Relaxed structures from a DFT study of Zn on Mo's site at the coherent twin boundary on (112) in Mo (Im-3m)

They can include metastable forms and reference structures, such as a clean host or a free molecule. Learned potentials proposed many of the starting structures, and made any amorphous part.

A guest at one site (Mo167Zn), relaxed in r2SCAN with the slip held:
168
Lattice="0 -8.9119 0 8.1861 4.4559 0 0 0 36.1514" pbc="T T T"
Mo 0.904 -6.684 1.237
Mo 3.638 -6.684 1.237
Mo 0.907 -2.228 1.237
Mo 3.634 -2.228 1.237
Mo 6.362 -2.228 1.236
Mo 6.362 2.228 1.239
Mo 2.727 -4.457 2.522
Mo 5.457 -4.452 2.522
Mo 2.727 0.001 2.522
Mo 5.457 -0.003 2.522
Mo 8.185 0.001 2.525
Mo 8.185 4.455 2.525
Mo 1.824 -6.684 3.81
Mo 1.823 -2.228 3.819
Mo 4.55 -2.228 3.817
Mo 7.279 -2.228 3.808
Mo 4.547 2.228 3.828
Mo 7.278 2.228 3.809
Mo 0.92 -4.451 5.086
Mo 3.651 -4.463 5.09
Mo 6.378 -4.456 5.095
Mo 0.92 -0.005 5.086
Mo 3.651 0.007 5.09
Mo 6.378 0 5.095
Mo 0 -6.684 6.358
Mo 2.706 -6.684 6.396
Mo 2.723 -2.228 6.379
Mo 5.445 -2.228 6.376
Mo 5.47 2.228 6.388
Mo 8.179 2.228 6.38
Mo 4.554 -4.462 7.628
Mo 1.83 -4.449 7.633
Mo 1.83 -0.007 7.633
Mo 4.554 0.006 7.628
Mo 7.3 -4.429 7.65
Mo 7.3 -0.026 7.65
Zn 0.841 -6.684 8.986
Mo 3.644 -6.684 8.986
Mo 0.899 -2.228 8.986
Mo 3.648 -2.228 8.986
Mo 6.28 -2.228 8.986
Mo 6.378 2.228 8.986
Mo 4.554 -4.462 10.344
Mo 1.83 -4.449 10.339
Mo 7.3 -4.429 10.322
Mo 1.83 -0.007 10.339
Mo 4.554 0.006 10.344
Mo 7.3 -0.026 10.322
Mo 0 -6.684 11.614
Mo 2.706 -6.684 11.576
Mo 2.723 -2.228 11.593
Mo 5.445 -2.228 11.596
Mo 5.47 2.228 11.583
Mo 8.179 2.228 11.592
Mo 0.92 -4.451 12.886
Mo 3.651 -4.463 12.882
Mo 6.378 -4.456 12.877
Mo 0.92 -0.005 12.886
Mo 3.651 0.007 12.882
Mo 6.378 0 12.877
Mo 4.547 2.228 14.144
Mo 1.824 -6.684 14.162
Mo 1.823 -2.228 14.153
Mo 4.55 -2.228 14.155
Mo 7.279 -2.228 14.164
Mo 7.278 2.228 14.163
Mo 8.185 0.001 15.447
Mo 8.185 4.455 15.447
Mo 2.727 -4.457 15.45
Mo 5.457 -4.452 15.45
Mo 2.727 0.001 15.45
Mo 5.457 -0.003 15.45
Mo 0.904 -6.684 16.735
Mo 3.638 -6.684 16.735
Mo 0.907 -2.228 16.735
Mo 3.634 -2.228 16.735
Mo 6.362 -2.228 16.736
Mo 6.362 2.228 16.733
Mo 1.816 -4.456 18.019
Mo 4.544 -4.456 18.022
Mo 7.273 -4.457 18.023
Mo 1.816 0 18.019
Mo 4.544 0 18.022
Mo 7.273 0.001 18.023
Mo 2.725 -6.684 19.306
Mo 2.725 -2.228 19.307
Mo 5.454 -2.228 19.305
Mo 8.183 -2.228 19.306
Mo 5.454 2.228 19.308
Mo 8.183 2.228 19.306
Mo 0.908 -4.456 20.594
Mo 3.637 -4.456 20.593
Mo 6.365 -4.456 20.594
Mo 0.908 0 20.594
Mo 3.637 0 20.593
Mo 6.365 0 20.594
Mo 1.814 -6.684 21.884
Mo 1.813 -2.228 21.884
Mo 4.542 -2.228 21.884
Mo 7.27 -2.228 21.884
Mo 4.542 2.228 21.883
Mo 7.27 2.228 21.884
Mo 2.719 -4.457 23.164
Mo 5.448 -4.456 23.164
Mo 8.177 -4.456 23.163
Mo 2.719 0.001 23.164
Mo 5.448 0 23.164
Mo 8.177 0 23.163
Mo 0.917 -6.684 24.451
Mo 3.646 -6.684 24.452
Mo 0.918 -2.228 24.45
Mo 3.646 -2.228 24.451
Mo 6.375 -2.228 24.451
Mo 6.375 2.228 24.451
Mo 1.819 -4.456 25.705
Mo 4.547 -4.456 25.705
Mo 7.276 -4.456 25.705
Mo 1.819 0 25.705
Mo 4.547 0 25.705
Mo 7.276 0 25.705
Mo 0.023 -6.684 27.062
Mo 2.753 -6.684 27.062
Mo 0.022 -2.228 27.062
Mo 2.751 -2.228 27.062
Mo 5.48 -2.228 27.062
Mo 5.481 2.228 27.062
Mo 1.819 -4.456 28.419
Mo 4.547 -4.456 28.419
Mo 7.276 -4.456 28.418
Mo 1.819 0 28.419
Mo 4.547 0 28.419
Mo 7.276 0 28.418
Mo 0.917 -6.684 29.672
Mo 3.646 -6.684 29.671
Mo 0.918 -2.228 29.673
Mo 3.646 -2.228 29.672
Mo 6.375 -2.228 29.672
Mo 6.375 2.228 29.672
Mo 2.719 -4.457 30.96
Mo 5.448 -4.456 30.96
Mo 8.177 -4.456 30.96
Mo 2.719 0.001 30.96
Mo 5.448 0 30.96
Mo 8.177 0 30.96
Mo 1.814 -6.684 32.24
Mo 1.813 -2.228 32.24
Mo 4.542 -2.228 32.24
Mo 7.27 -2.228 32.24
Mo 4.542 2.228 32.24
Mo 7.27 2.228 32.239
Mo 0.908 -4.456 33.53
Mo 3.637 -4.456 33.53
Mo 6.365 -4.456 33.53
Mo 0.908 0 33.53
Mo 3.637 0 33.53
Mo 6.365 0 33.53
Mo 2.725 -6.684 34.817
Mo 2.725 -2.228 34.816
Mo 5.454 -2.228 34.818
Mo 8.183 -2.228 34.818
Mo 5.454 2.228 34.816
Mo 8.183 2.228 34.818
Mo 1.816 -4.456 36.104
Mo 4.544 -4.456 36.101
Mo 7.273 -4.457 36.101
Mo 1.816 0 36.104
Mo 4.544 0 36.101
Mo 7.273 0.001 36.101

A guest at one site (Mo167Zn), relaxed in r2SCAN with the slip held:
168
Lattice="0 -8.9119 0 8.1861 4.4559 0 0 0 36.1514" pbc="T T T"
Mo 0.907 -6.683 1.24
Mo 3.637 -6.686 1.239
Mo 0.907 -2.229 1.24
Mo 3.637 -2.226 1.239
Mo 6.368 -2.23 1.238
Mo 6.368 2.23 1.238
Mo 2.73 -4.456 2.531
Mo 5.458 -4.456 2.528
Mo 0.002 0 2.524
Mo 2.73 0 2.516
Mo 5.446 0 2.542
Mo 8.182 0 2.522
Mo 1.829 -6.675 3.812
Mo 1.829 -2.237 3.812
Mo 4.562 -2.218 3.814
Mo 7.282 -2.223 3.814
Mo 4.562 2.218 3.814
Mo 7.282 2.223 3.814
Mo 0.915 -4.456 5.095
Mo 3.663 -4.456 5.09
Mo 6.372 -4.456 5.096
Mo 0.909 0 5.057
Mo 3.62 0 5.141
Mo 6.404 0 5.108
Mo 0.022 -6.724 6.401
Mo 2.744 -6.659 6.37
Mo 2.744 -2.253 6.37
Mo 0.022 -2.188 6.401
Mo 5.467 -2.227 6.379
Mo 5.467 2.227 6.379
Mo 1.833 -4.456 7.613
Mo 4.579 -4.456 7.642
Mo 7.273 -4.456 7.643
Zn 1.85 0 7.596
Mo 4.605 0 7.636
Mo 7.304 0 7.641
Mo 0.885 -6.683 9.003
Mo 3.62 -6.702 8.959
Mo 0.885 -2.229 9.003
Mo 3.62 -2.21 8.959
Mo 6.357 -2.226 8.999
Mo 6.357 2.226 8.999
Mo 1.81 -4.456 10.327
Mo 4.527 -4.456 10.334
Mo 1.808 0 10.283
Mo 4.554 0 10.345
Mo 7.279 0 10.344
Mo 7.264 -4.456 10.359
Mo 2.718 -6.692 11.594
Mo 2.718 -2.22 11.594
Mo 5.443 -2.227 11.596
Mo 8.176 -2.228 11.588
Mo 5.443 2.227 11.596
Mo 8.176 2.228 11.588
Mo 0.917 -4.456 12.876
Mo 3.635 -4.456 12.868
Mo 6.366 -4.456 12.882
Mo 0.91 0 12.867
Mo 3.634 0 12.865
Mo 6.373 0 12.883
Mo 1.821 -6.684 14.156
Mo 1.821 -2.228 14.156
Mo 4.549 -2.226 14.16
Mo 7.279 -2.23 14.157
Mo 4.549 2.226 14.16
Mo 7.279 2.23 14.157
Mo 2.726 -4.456 15.447
Mo 5.451 -4.456 15.447
Mo 2.722 0 15.446
Mo 5.452 0 15.444
Mo 8.184 0 15.45
Mo 8.184 -4.456 15.45
Mo 0.907 -6.684 16.735
Mo 3.636 -6.685 16.735
Mo 0.907 -2.228 16.735
Mo 3.636 -2.227 16.735
Mo 6.367 -2.228 16.737
Mo 6.367 2.228 16.737
Mo 1.82 -4.456 18.021
Mo 4.548 -4.456 18.02
Mo 7.276 -4.456 18.019
Mo 1.821 0 18.02
Mo 4.548 0 18.02
Mo 7.275 0 18.019
Mo 0.003 -6.684 19.305
Mo 2.731 -6.684 19.305
Mo 0.003 -2.228 19.305
Mo 2.731 -2.228 19.305
Mo 5.46 -2.228 19.305
Mo 5.46 2.228 19.305
Mo 0.913 -4.456 20.592
Mo 3.642 -4.456 20.592
Mo 6.372 -4.456 20.593
Mo 0.914 0 20.592
Mo 3.643 0 20.592
Mo 6.372 0 20.593
Mo 1.82 -6.684 21.883
Mo 1.82 -2.228 21.883
Mo 4.548 -2.228 21.883
Mo 7.276 -2.228 21.883
Mo 4.548 2.228 21.883
Mo 7.276 2.228 21.883
Mo 2.725 -4.456 23.163
Mo 5.454 -4.456 23.162
Mo 8.183 -4.456 23.163
Mo 2.725 0 23.163
Mo 5.454 0 23.163
Mo 8.183 0 23.163
Mo 0.923 -6.684 24.45
Mo 3.652 -6.684 24.451
Mo 0.923 -2.228 24.45
Mo 3.652 -2.228 24.451
Mo 6.38 -2.228 24.45
Mo 6.38 2.228 24.45
Mo 1.824 -4.456 25.705
Mo 4.552 -4.456 25.705
Mo 7.281 -4.456 25.704
Mo 1.824 0 25.706
Mo 4.552 0 25.705
Mo 7.281 0 25.706
Mo 0.017 -6.684 27.061
Mo 2.745 -6.684 27.061
Mo 0.017 -2.228 27.061
Mo 2.745 -2.228 27.061
Mo 5.476 -2.228 27.062
Mo 5.476 2.228 27.062
Mo 1.808 -4.456 28.418
Mo 4.537 -4.456 28.42
Mo 7.266 -4.456 28.417
Mo 1.807 0 28.42
Mo 4.539 0 28.418
Mo 7.265 0 28.42
Mo 0.91 -6.684 29.673
Mo 3.638 -6.684 29.672
Mo 0.91 -2.228 29.673
Mo 3.638 -2.227 29.672
Mo 6.367 -2.228 29.673
Mo 6.367 2.228 29.673
Mo 2.712 -4.456 30.961
Mo 5.44 -4.456 30.96
Mo 8.169 -4.456 30.963
Mo 2.713 0 30.96
Mo 5.439 0 30.962
Mo 8.17 0 30.961
Mo 1.807 -6.684 32.239
Mo 1.807 -2.228 32.239
Mo 4.537 -2.229 32.242
Mo 7.264 -2.228 32.24
Mo 4.537 2.229 32.242
Mo 7.264 2.228 32.24
Mo 0.902 -4.456 33.533
Mo 3.631 -4.456 33.53
Mo 6.361 -4.456 33.533
Mo 0.904 0 33.53
Mo 3.63 0 33.533
Mo 6.361 0 33.531
Mo 2.723 -6.685 34.82
Mo 2.723 -2.227 34.82
Mo 5.45 -2.227 34.817
Mo 8.181 -2.228 34.817
Mo 5.45 2.227 34.817
Mo 8.181 2.228 34.817
Mo 1.816 -4.456 36.105
Mo 4.542 -4.456 36.106
Mo 7.27 -4.456 36.102
Mo 1.815 0 36.109
Mo 4.546 0 36.105
Mo 7.268 0 36.108

A guest at one site (Mo167Zn), relaxed in r2SCAN with the slip held:
168
Lattice="0 -8.9119 0 8.1861 4.4559 0 0 0 36.1514" pbc="T T T"
Mo 0.914 -6.684 1.229
Mo 3.632 -6.684 1.25
Mo 0.912 -2.228 1.242
Mo 3.64 -2.228 1.242
Mo 6.371 -2.228 1.242
Mo 6.367 2.228 1.236
Mo 2.736 -4.464 2.518
Mo 5.454 -4.46 2.522
Mo 0.002 -4.448 2.519
Mo 0.002 -0.008 2.519
Mo 2.736 0.008 2.518
Mo 5.454 0.004 2.522
Mo 1.8 -6.684 3.842
Mo 1.827 -2.228 3.811
Mo 4.541 -2.228 3.815
Mo 7.272 -2.228 3.779
Mo 4.576 2.228 3.823
Mo 7.268 2.228 3.811
Mo 3.645 -4.456 5.087
Mo 0.923 -4.427 5.07
Mo 6.393 -4.42 5.114
Mo 0.923 -0.029 5.07
Mo 3.645 0 5.087
Mo 6.393 -0.036 5.114
Mo 2.748 -6.684 6.363
Mo 2.709 -2.228 6.384
Mo 5.41 -2.228 6.378
Zn 8.184 -2.228 6.378
Mo 5.441 2.228 6.38
Mo 8.165 2.228 6.373
Mo 1.778 -4.49 7.603
Mo 4.534 -4.458 7.636
Mo 1.778 0.034 7.603
Mo 4.534 0.002 7.636
Mo 7.247 -4.477 7.651
Mo 7.247 0.021 7.651
Mo 0.918 -6.684 8.994
Mo 3.632 -6.684 8.985
Mo 0.903 -2.228 8.983
Mo 3.605 -2.228 8.977
Mo 6.359 -2.228 8.956
Mo 6.35 2.228 8.985
Mo 1.836 -4.458 10.334
Mo 4.562 -4.455 10.342
Mo 7.294 -4.457 10.344
Mo 1.836 0.002 10.334
Mo 4.562 -0.001 10.342
Mo 7.294 0.001 10.344
Mo 2.727 -6.684 11.594
Mo 0 -2.228 11.584
Mo 2.724 -2.228 11.593
Mo 5.461 -2.228 11.585
Mo 8.183 -2.228 11.588
Mo 5.457 2.228 11.597
Mo 0.925 -4.457 12.879
Mo 3.654 -4.453 12.878
Mo 6.383 -4.455 12.878
Mo 0.925 0.001 12.879
Mo 3.654 -0.002 12.878
Mo 6.383 -0.001 12.878
Mo 1.825 -6.684 14.157
Mo 1.826 -2.228 14.158
Mo 4.555 -2.228 14.159
Mo 7.284 -2.228 14.157
Mo 4.554 2.228 14.161
Mo 7.284 2.228 14.158
Mo -0.001 -4.456 15.452
Mo 2.729 -4.455 15.451
Mo 5.457 -4.455 15.45
Mo -0.001 0 15.452
Mo 2.729 -0.001 15.451
Mo 5.457 -0.001 15.45
Mo 0.908 -6.684 16.736
Mo 3.637 -6.684 16.736
Mo 0.908 -2.228 16.737
Mo 3.636 -2.228 16.736
Mo 6.366 -2.228 16.737
Mo 6.365 2.228 16.737
Mo 1.817 -4.456 18.022
Mo 4.547 -4.456 18.022
Mo 7.274 -4.455 18.021
Mo 1.817 0 18.022
Mo 4.547 0 18.022
Mo 7.274 -0.001 18.021
Mo 2.726 -6.684 19.307
Mo 2.726 -2.228 19.306
Mo 5.454 -2.228 19.307
Mo 8.184 -2.228 19.307
Mo 5.455 2.228 19.306
Mo 8.184 2.228 19.306
Mo 0.907 -4.456 20.593
Mo 3.635 -4.456 20.594
Mo 6.364 -4.456 20.594
Mo 0.907 0 20.593
Mo 3.635 0 20.594
Mo 6.364 0 20.594
Mo 1.81 -6.684 21.884
Mo 1.81 -2.228 21.884
Mo 4.539 -2.228 21.884
Mo 7.267 -2.228 21.885
Mo 4.539 2.228 21.885
Mo 7.268 2.228 21.884
Mo 2.715 -4.456 23.164
Mo 5.444 -4.456 23.164
Mo 8.172 -4.456 23.164
Mo 2.715 0 23.164
Mo 5.444 0 23.164
Mo 8.172 0 23.164
Mo 0.912 -6.684 24.451
Mo 3.64 -6.684 24.451
Mo 0.912 -2.228 24.451
Mo 3.64 -2.228 24.451
Mo 6.369 -2.228 24.451
Mo 6.368 2.228 24.452
Mo 1.811 -4.456 25.706
Mo 4.539 -4.456 25.705
Mo 7.268 -4.456 25.705
Mo 1.811 0 25.706
Mo 4.539 0 25.705
Mo 7.268 0 25.705
Mo 0.009 -6.684 27.062
Mo 2.739 -6.684 27.062
Mo 0.011 -2.228 27.062
Mo 2.739 -2.228 27.061
Mo 5.468 -2.228 27.062
Mo 5.469 2.228 27.064
Mo 1.818 -4.457 28.418
Mo 4.548 -4.455 28.419
Mo 7.276 -4.455 28.419
Mo 1.818 0.001 28.418
Mo 4.548 -0.001 28.419
Mo 7.276 -0.001 28.419
Mo 0.922 -6.684 29.675
Mo 3.649 -6.684 29.675
Mo 0.92 -2.228 29.674
Mo 3.648 -2.228 29.674
Mo 6.378 -2.228 29.676
Mo 6.377 2.228 29.674
Mo 2.726 -4.455 30.962
Mo 5.453 -4.456 30.961
Mo 8.183 -4.457 30.96
Mo 2.726 -0.001 30.962
Mo 5.453 0 30.961
Mo 8.183 0.001 30.96
Mo 1.818 -6.684 32.241
Mo 1.818 -2.228 32.24
Mo 4.55 -2.228 32.243
Mo 7.277 -2.228 32.239
Mo 4.548 2.228 32.24
Mo 7.276 2.228 32.241
Mo 0.916 -4.457 33.532
Mo 3.643 -4.456 33.529
Mo 6.375 -4.457 33.529
Mo 0.916 0.001 33.532
Mo 3.643 0 33.529
Mo 6.375 0.001 33.529
Mo 0.003 -6.684 34.823
Mo 2.737 -6.684 34.82
Mo 0.007 -2.228 34.82
Mo 2.734 -2.228 34.819
Mo 5.461 -2.228 34.817
Mo 5.46 2.228 34.822
Mo 1.825 -4.458 36.104
Mo 4.557 -4.454 36.103
Mo 7.281 -4.455 36.107
Mo 1.825 0.002 36.104
Mo 4.557 -0.002 36.103
Mo 7.281 -0.001 36.107

A guest at one site (Mo167Zn), relaxed in r2SCAN with the slip held:
168
Lattice="0 -8.9119 0 8.1861 4.4559 0 0 0 36.1514" pbc="T T T"
Zn 0.909 -6.684 1.237
Mo 3.672 -6.684 1.231
Mo 0.91 -2.228 1.235
Mo 3.643 -2.228 1.238
Mo 6.336 -2.228 1.235
Mo 6.361 2.228 1.228
Mo 2.707 -4.49 2.5
Mo 5.456 -4.456 2.523
Mo 2.707 0.034 2.5
Mo 5.456 0 2.523
Mo 8.174 0.033 2.53
Mo 8.174 4.423 2.53
Mo 1.83 -6.684 3.835
Mo 1.834 -2.228 3.809
Mo 4.529 -2.228 3.798
Mo 7.307 -2.228 3.772
Mo 4.563 2.228 3.809
Mo 7.277 2.228 3.807
Mo 0.916 -4.45 5.088
Mo 3.649 -4.452 5.086
Mo 6.371 -4.448 5.088
Mo 0.916 -0.006 5.088
Mo 3.649 -0.004 5.086
Mo 6.371 -0.008 5.088
Mo 2.72 -6.684 6.37
Mo 2.723 -2.228 6.373
Mo 5.461 -2.228 6.357
Mo 8.176 -2.228 6.377
Mo 5.452 2.228 6.365
Mo 8.179 2.228 6.367
Mo 1.823 -4.456 7.623
Mo 4.548 -4.457 7.624
Mo 7.277 -4.455 7.626
Mo 1.823 0 7.623
Mo 4.548 0.001 7.624
Mo 7.277 -0.001 7.626
Mo 0.901 -6.684 8.982
Mo 3.631 -6.684 8.981
Mo 0.901 -2.228 8.984
Mo 3.631 -2.228 8.979
Mo 6.356 -2.228 8.98
Mo 6.359 2.228 8.984
Mo 1.825 -4.455 10.34
Mo 4.555 -4.456 10.342
Mo 7.283 -4.455 10.341
Mo 1.825 -0.001 10.34
Mo 4.555 0 10.342
Mo 7.283 -0.001 10.341
Mo 2.723 -6.684 11.592
Mo 2.724 -2.228 11.594
Mo 5.452 -2.228 11.593
Mo 8.18 -2.228 11.594
Mo 5.452 2.228 11.593
Mo 8.181 2.228 11.594
Mo 0.921 -4.455 12.881
Mo 3.649 -4.456 12.88
Mo 6.378 -4.456 12.882
Mo 0.921 0 12.881
Mo 3.649 0 12.88
Mo 6.378 0 12.882
Mo 1.825 -6.684 14.16
Mo 1.825 -2.228 14.16
Mo 4.553 -2.228 14.16
Mo 7.282 -2.228 14.16
Mo 4.553 2.228 14.16
Mo 7.282 2.228 14.16
Mo 0 -4.456 15.452
Mo 2.728 -4.456 15.452
Mo 5.457 -4.456 15.452
Mo 0 0 15.452
Mo 2.728 0 15.452
Mo 5.457 0 15.452
Mo 0.909 -6.684 16.739
Mo 3.638 -6.684 16.739
Mo 0.909 -2.228 16.738
Mo 3.637 -2.228 16.739
Mo 6.366 -2.228 16.739
Mo 6.367 2.228 16.738
Mo 1.819 -4.456 18.023
Mo 4.548 -4.456 18.023
Mo 7.277 -4.456 18.023
Mo 1.819 0 18.023
Mo 4.548 0 18.023
Mo 7.277 0 18.023
Mo 0 -6.684 19.308
Mo 2.729 -6.684 19.308
Mo 0.001 -2.228 19.308
Mo 2.729 -2.228 19.308
Mo 5.458 -2.228 19.308
Mo 5.458 2.228 19.308
Mo 0.91 -4.456 20.595
Mo 3.639 -4.456 20.595
Mo 6.367 -4.456 20.595
Mo 0.91 0 20.595
Mo 3.639 0 20.595
Mo 6.367 0 20.595
Mo 1.814 -6.684 21.886
Mo 1.814 -2.228 21.886
Mo 4.542 -2.228 21.886
Mo 7.271 -2.228 21.886
Mo 4.542 2.228 21.886
Mo 7.271 2.228 21.886
Mo 2.718 -4.456 23.166
Mo 5.447 -4.456 23.165
Mo 8.176 -4.456 23.165
Mo 2.718 0 23.166
Mo 5.447 0 23.165
Mo 8.176 0 23.165
Mo 0.913 -6.684 24.453
Mo 3.643 -6.684 24.452
Mo 0.914 -2.228 24.453
Mo 3.643 -2.228 24.453
Mo 6.372 -2.228 24.453
Mo 6.372 2.228 24.453
Mo 1.813 -4.456 25.707
Mo 4.542 -4.456 25.706
Mo 7.27 -4.456 25.707
Mo 1.813 0 25.707
Mo 4.542 0 25.706
Mo 7.27 0 25.707
Mo 0.009 -6.684 27.064
Mo 2.736 -6.684 27.063
Mo 0.009 -2.228 27.065
Mo 2.738 -2.228 27.064
Mo 5.467 -2.228 27.064
Mo 5.465 2.228 27.063
Mo 1.814 -4.457 28.422
Mo 4.542 -4.457 28.417
Mo 7.272 -4.457 28.419
Mo 1.814 0.001 28.422
Mo 4.542 0.001 28.417
Mo 7.272 0.001 28.419
Mo 0.913 -6.684 29.679
Mo 3.647 -6.684 29.677
Mo 0.917 -2.228 29.676
Mo 3.644 -2.228 29.675
Mo 6.371 -2.228 29.674
Mo 6.371 2.228 29.68
Mo 2.722 -4.458 30.963
Mo 5.452 -4.454 30.963
Mo 8.178 -4.456 30.965
Mo 2.722 0.002 30.963
Mo 5.452 -0.002 30.963
Mo 8.178 0 30.965
Mo 1.817 -6.684 32.236
Mo 1.816 -2.228 32.248
Mo 4.542 -2.228 32.249
Mo 7.274 -2.228 32.246
Mo 7.271 2.228 32.241
Mo 4.535 2.228 32.255
Mo 3.645 -4.464 33.528
Mo 6.366 -4.461 33.53
Mo 0.913 -4.449 33.53
Mo 0.913 -0.007 33.53
Mo 3.645 0.008 33.528
Mo 6.366 0.005 33.53
Mo 2.733 -2.228 34.821
Mo 5.448 -2.228 34.817
Mo 8.179 -2.228 34.789
Mo 5.481 2.228 34.827
Mo 8.176 2.228 34.816
Mo 2.703 -6.684 34.854
Mo 4.55 -4.456 36.097
Mo 1.83 -4.426 36.088
Mo 7.3 -4.421 36.12
Mo 1.83 -0.029 36.088
Mo 4.55 0 36.097
Mo 7.3 -0.035 36.12

A guest at one site (Mo167Zn), relaxed in r2SCAN with the slip held:
168
Lattice="0 -8.9119 0 8.1861 4.4559 0 0 0 36.1514" pbc="T T T"
Mo 0.897 -6.653 1.245
Mo 3.614 -6.719 1.213
Mo 0.897 -2.259 1.245
Mo 3.614 -2.193 1.213
Mo 6.365 -2.227 1.235
Mo 6.365 2.227 1.235
Mo 2.737 -4.456 2.519
Mo 5.432 -4.456 2.507
Mo 0.024 0 2.482
Mo 2.731 0 2.546
Mo 5.465 0 2.517
Mo 8.181 0 2.516
Mo 1.82 -6.678 3.809
Mo 1.82 -2.234 3.809
Mo 4.554 -2.232 3.807
Mo 7.274 -2.234 3.809
Mo 4.554 2.232 3.807
Mo 7.274 2.234 3.809
Mo 0.916 -4.456 5.079
Mo 3.646 -4.456 5.085
Mo 6.384 -4.456 5.072
Mo 0.913 0 5.089
Mo 3.648 0 5.08
Mo 6.375 0 5.079
Mo 2.72 -6.684 6.369
Mo 2.72 -2.228 6.369
Mo 5.446 -2.227 6.372
Mo 8.176 -2.23 6.372
Mo 5.446 2.227 6.372
Mo 8.176 2.23 6.372
Mo 1.822 -4.456 7.626
Mo 4.555 -4.456 7.622
Mo 7.278 -4.456 7.624
Mo 1.826 0 7.618
Mo 4.551 0 7.63
Mo 7.279 0 7.627
Mo 0.9 -6.685 8.983
Mo 3.629 -6.683 8.986
Mo 0.9 -2.227 8.983
Mo 3.629 -2.229 8.986
Mo 6.359 -2.227 8.986
Mo 6.359 2.227 8.986
Mo 1.827 -4.456 10.342
Mo 4.554 -4.456 10.34
Mo 7.283 -4.456 10.341
Mo 1.827 0 10.339
Mo 4.557 0 10.341
Mo 7.286 0 10.342
Mo 2.725 -6.685 11.594
Mo 2.725 -2.227 11.594
Mo 5.454 -2.228 11.595
Mo 8.182 -2.228 11.594
Mo 5.454 2.228 11.595
Mo 8.182 2.228 11.594
Mo 0.922 -4.456 12.883
Mo 3.65 -4.456 12.882
Mo 6.378 -4.456 12.882
Mo 0.922 0 12.882
Mo 3.649 0 12.882
Mo 6.379 0 12.883
Mo 1.825 -6.684 14.161
Mo 1.825 -2.228 14.161
Mo 4.554 -2.228 14.161
Mo 7.283 -2.228 14.161
Mo 4.554 2.228 14.161
Mo 7.283 2.228 14.161
Mo 0 -4.456 15.452
Mo 2.728 -4.456 15.453
Mo 5.457 -4.456 15.453
Mo 0 0 15.452
Mo 2.728 0 15.453
Mo 5.457 0 15.452
Mo 0.909 -6.684 16.739
Mo 3.638 -6.684 16.739
Mo 0.909 -2.228 16.739
Mo 3.638 -2.228 16.739
Mo 6.367 -2.228 16.739
Mo 6.367 2.228 16.739
Mo 1.819 -4.456 18.024
Mo 4.548 -4.456 18.024
Mo 7.276 -4.456 18.024
Mo 1.819 0 18.024
Mo 4.548 0 18.024
Mo 7.277 0 18.024
Mo 0 -6.684 19.309
Mo 2.729 -6.684 19.308
Mo 0 -2.228 19.309
Mo 2.729 -2.228 19.308
Mo 5.458 -2.228 19.308
Mo 5.458 2.228 19.308
Mo 0.91 -4.456 20.595
Mo 3.638 -4.456 20.596
Mo 6.367 -4.456 20.595
Mo 0.91 0 20.595
Mo 3.639 0 20.595
Mo 6.367 0 20.595
Mo 1.813 -6.684 21.887
Mo 1.813 -2.228 21.887
Mo 4.542 -2.228 21.886
Mo 7.271 -2.228 21.886
Mo 4.542 2.228 21.886
Mo 7.271 2.228 21.886
Mo 2.717 -4.456 23.165
Mo 5.446 -4.456 23.165
Mo 8.175 -4.456 23.166
Mo 2.717 0 23.166
Mo 5.446 0 23.166
Mo 8.175 0 23.166
Mo 0.913 -6.685 24.454
Mo 3.642 -6.684 24.453
Mo 0.913 -2.227 24.454
Mo 3.642 -2.228 24.453
Mo 6.371 -2.228 24.452
Mo 6.371 2.228 24.452
Mo 1.811 -4.456 25.706
Mo 4.538 -4.456 25.706
Mo 7.268 -4.456 25.706
Mo 1.812 0 25.709
Mo 4.542 0 25.706
Mo 7.27 0 25.708
Mo 0.009 -6.683 27.062
Mo 2.738 -6.685 27.065
Mo 0.009 -2.229 27.062
Mo 2.738 -2.227 27.065
Mo 5.465 -2.229 27.062
Mo 5.465 2.229 27.062
Mo 1.816 -4.456 28.422
Mo 4.546 -4.456 28.421
Mo 7.274 -4.456 28.418
Mo 1.812 0 28.429
Mo 4.547 0 28.424
Mo 7.269 0 28.425
Mo 0.919 -6.684 29.679
Mo 3.648 -6.686 29.675
Mo 0.919 -2.228 29.679
Mo 3.648 -2.226 29.675
Mo 6.379 -2.229 29.675
Mo 6.379 2.229 29.675
Mo 2.722 -4.456 30.969
Mo 5.449 -4.456 30.969
Mo 8.176 -4.456 30.968
Mo 2.725 0 30.959
Mo 5.441 0 30.976
Mo 8.178 0 30.962
Mo 1.818 -6.678 32.239
Mo 1.818 -2.234 32.239
Mo 4.551 -2.221 32.238
Mo 7.27 -2.224 32.241
Mo 4.551 2.221 32.238
Mo 7.27 2.224 32.241
Mo 0.901 -4.456 33.529
Mo 3.643 -4.456 33.531
Mo 6.359 -4.456 33.531
Mo 0.907 0 33.502
Mo 6.392 0 33.54
Mo 3.614 0 33.565
Mo 0.024 -6.719 34.835
Mo 2.741 -6.653 34.802
Mo 2.741 -2.259 34.802
Mo 0.024 -2.193 34.835
Mo 5.459 -2.229 34.813
Mo 5.459 2.229 34.813
Mo 1.819 -4.456 36.1
Mo 4.553 -4.456 36.104
Mo 7.246 -4.456 36.102
Zn 1.819 0 36.1
Mo 4.579 0 36.097
Mo 7.272 0 36.095
